Relaxed structures: I4/mmm VNi3(112) on Pnma NiSi(011)

3 cells of VNi3(112) on 2 of NiSi(011), with [1-10] along [100]; the film is strained by +3.7% and +0.0% in the plane and −1.0% along its normal. The learned potential PET-MAD placed the film on the substrate, for up to three pairs of terminations. DFT then relaxed up to 6 Å on each side of the interface, with the rest of the substrate held and the rest of the film rigid, and the same atoms of each slab alone.

The interface (94 Ni, 40 Si and 18 V atoms), relaxed in r2SCAN+rVV10:
152
Lattice="5.109 0 0 0 12.9721 0 0 0 38.4" pbc="T T F"
Si 0.875 1.439 6.936
Si 1.681 4.678 6.928
Si 0.875 7.925 6.936
Si 1.681 11.164 6.928
Ni 2.554 0.145 7.659
Ni 5.108 3.39 7.658
Ni 2.554 6.631 7.659
Ni 5.108 9.876 7.658
Ni 2.486 2.756 7.905
Ni 0.07 5.998 7.899
Ni 2.486 9.242 7.905
Ni 0.07 12.484 7.899
Si 4.177 1.446 8.581
Si 3.487 4.692 8.578
Si 4.177 7.932 8.581
Si 3.487 11.178 8.578
Si 0.937 2.918 9.643
Si 1.618 6.159 9.642
Si 0.937 9.404 9.643
Si 1.618 12.645 9.642
Ni 2.607 1.607 10.377
Ni 5.057 4.851 10.377
Ni 2.607 8.094 10.377
Ni 5.057 11.337 10.377
Ni 0.027 1.036 10.703
Ni 2.529 4.28 10.707
Ni 0.027 7.522 10.703
Ni 2.529 10.766 10.707
Si 4.188 2.966 11.488
Si 3.477 6.21 11.486
Si 4.188 9.451 11.488
Si 3.477 12.696 11.486
Si 1.64 1.331 12.429
Si 0.914 4.574 12.429
Si 1.64 7.817 12.429
Si 0.914 11.06 12.429
Ni 5.068 0.033 13.206
Ni 2.595 3.276 13.206
Ni 5.068 6.519 13.206
Ni 2.595 9.762 13.206
Ni 0.041 2.69 13.556
Ni 2.513 5.933 13.556
Ni 0.041 9.176 13.556
Ni 2.513 12.419 13.556
Si 3.469 1.392 14.332
Si 4.195 4.635 14.332
Si 3.469 7.878 14.332
Si 4.195 11.121 14.332
Si 1.638 3.034 15.294
Si 0.916 6.255 15.313
Si 1.627 9.487 15.305
Si 0.924 12.753 15.278
Ni 5.069 1.736 16.033
Ni 2.59 11.416 16.032
Ni 2.587 4.938 16.086
Ni 5.062 8.186 16.083
Ni 2.501 1.158 16.375
Ni 0.034 4.381 16.44
Ni 2.5 7.62 16.415
Ni 0.037 10.869 16.411
Si 4.171 12.823 17.082
Si 4.146 6.311 17.207
Si 3.512 9.536 17.245
Si 3.501 3.049 17.272
Si 0.94 1.462 18.125
Si 1.67 11.068 18.138
Si 1.633 4.615 18.213
Si 0.895 7.915 18.224
Ni 2.592 0.139 18.785
Ni 2.55 6.596 18.99
Ni 0.111 12.39 18.986
Ni 5.093 3.297 19.051
Ni 5.059 9.832 19.085
Ni 0.048 5.93 19.21
Ni 2.472 9.277 19.268
Ni 2.523 2.699 19.351
Si 4.278 1.246 19.828
Si 3.444 4.685 19.911
Si 4.147 7.91 19.929
Si 3.439 11.367 19.866
V 1.09 1.921 21.504
Ni 5.007 4.117 21.519
V 1.258 6.284 21.516
Ni 3.806 6.295 21.497
V 1.223 10.603 21.466
Ni 2.407 12.733 21.465
Ni 4.978 12.726 21.504
Ni 2.482 8.368 21.581
Ni 3.563 2.022 21.68
Ni 2.326 4.064 21.655
Ni 0.088 8.464 21.716
Ni 3.795 10.441 21.712
Ni 4.961 1.174 23.534
Ni 1.114 3.327 23.547
Ni 5.051 5.538 23.523
Ni 1.162 12.013 23.486
V 3.696 11.983 23.54
Ni 2.381 1.18 23.556
V 3.735 3.384 23.592
Ni 2.48 5.528 23.558
Ni 1.247 7.649 23.593
V 3.775 7.685 23.572
Ni 2.42 9.828 23.573
Ni 5.065 9.857 23.638
Ni 2.445 2.637 25.547
Ni 2.437 11.288 25.542
V 1.156 0.467 25.568
Ni 3.706 0.467 25.554
Ni 4.995 2.618 25.559
V 1.185 4.791 25.563
Ni 3.749 4.793 25.56
Ni 2.482 6.946 25.569
Ni 5.023 6.952 25.555
V 1.181 9.109 25.603
Ni 3.726 9.118 25.569
Ni 4.998 11.303 25.555
V 3.729 1.885 27.537
V 3.729 6.209 27.537
V 3.729 10.533 27.537
Ni 1.176 1.891 27.555
Ni 2.45 4.048 27.565
Ni 5.009 4.048 27.564
Ni 1.176 6.215 27.555
Ni 2.45 8.372 27.565
Ni 5.009 8.372 27.564
Ni 1.176 10.539 27.555
Ni 2.45 12.696 27.565
Ni 5.009 12.696 27.564
Ni 2.462 1.152 29.538
Ni 4.995 1.153 29.538
Ni 2.462 5.476 29.538
Ni 4.995 5.477 29.538
Ni 2.462 9.8 29.538
Ni 4.995 9.801 29.538
V 1.173 3.331 29.607
Ni 3.729 3.307 29.566
Ni 3.729 7.631 29.566
V 1.173 7.655 29.607
V 1.173 11.979 29.607
Ni 3.729 11.955 29.566
V 3.729 0.409 31.443
V 3.729 4.733 31.443
V 3.729 9.057 31.443
Ni 1.176 0.424 31.538
Ni 2.436 2.603 31.523
Ni 5.024 2.603 31.522
Ni 1.176 4.748 31.538
Ni 2.436 6.927 31.523
Ni 5.024 6.927 31.522
Ni 1.176 9.072 31.538
Ni 2.436 11.251 31.523
Ni 5.024 11.251 31.522

The strained slab of I4/mmm VNi3(112) alone (54 Ni and 18 V atoms), relaxed in r2SCAN+rVV10:
72
Lattice="5.109 0 0 0 12.9721 0 0 0 23.04" pbc="T T F"
Ni 3.735 1.911 6.509
Ni 2.502 4.038 6.55
Ni 4.969 4.037 6.55
Ni 3.735 6.235 6.509
Ni 2.502 8.361 6.55
Ni 4.969 8.361 6.55
Ni 3.735 10.559 6.509
Ni 4.969 12.685 6.55
V 1.181 1.901 6.641
V 1.181 6.225 6.641
V 1.18 10.549 6.641
Ni 2.502 12.685 6.55
Ni 2.458 1.176 8.537
Ni 5.013 1.176 8.536
Ni 1.181 3.342 8.499
V 3.736 3.306 8.453
Ni 2.458 5.5 8.537
Ni 5.013 5.5 8.537
V 3.735 7.63 8.454
Ni 1.181 7.666 8.499
Ni 2.458 9.824 8.536
Ni 5.012 9.824 8.537
Ni 1.181 11.99 8.499
V 3.736 11.954 8.453
V 1.181 0.447 10.545
Ni 3.736 0.435 10.53
Ni 2.462 2.61 10.514
Ni 5.009 2.609 10.514
V 1.181 4.771 10.545
Ni 3.735 4.76 10.53
Ni 2.462 6.934 10.514
Ni 5.009 6.933 10.514
V 1.181 9.095 10.545
Ni 3.735 9.084 10.53
Ni 2.462 11.258 10.514
Ni 5.009 11.257 10.514
Ni 1.182 1.858 12.511
V 3.735 1.852 12.493
Ni 2.456 4.015 12.521
Ni 5.015 4.015 12.52
Ni 1.182 6.182 12.511
V 3.735 6.176 12.493
Ni 2.456 8.339 12.521
Ni 5.015 8.339 12.52
Ni 1.182 10.506 12.511
V 3.735 10.5 12.493
Ni 2.456 12.664 12.521
Ni 5.015 12.663 12.52
Ni 2.469 1.119 14.494
Ni 5.001 1.121 14.494
Ni 3.735 3.275 14.522
Ni 2.469 5.443 14.494
Ni 5.001 5.445 14.494
Ni 3.735 7.599 14.522
Ni 2.469 9.767 14.494
Ni 5.001 9.769 14.494
Ni 3.735 11.923 14.522
V 1.179 3.298 14.563
V 1.179 7.622 14.563
V 1.179 11.946 14.563
V 3.735 0.377 16.399
V 3.735 4.7 16.399
V 3.735 9.024 16.399
Ni 1.182 0.391 16.494
Ni 2.442 2.57 16.479
Ni 5.03 2.57 16.478
Ni 1.182 4.715 16.494
Ni 2.442 6.894 16.479
Ni 5.03 6.894 16.478
Ni 1.182 9.039 16.494
Ni 2.442 11.218 16.479
Ni 5.03 11.218 16.478
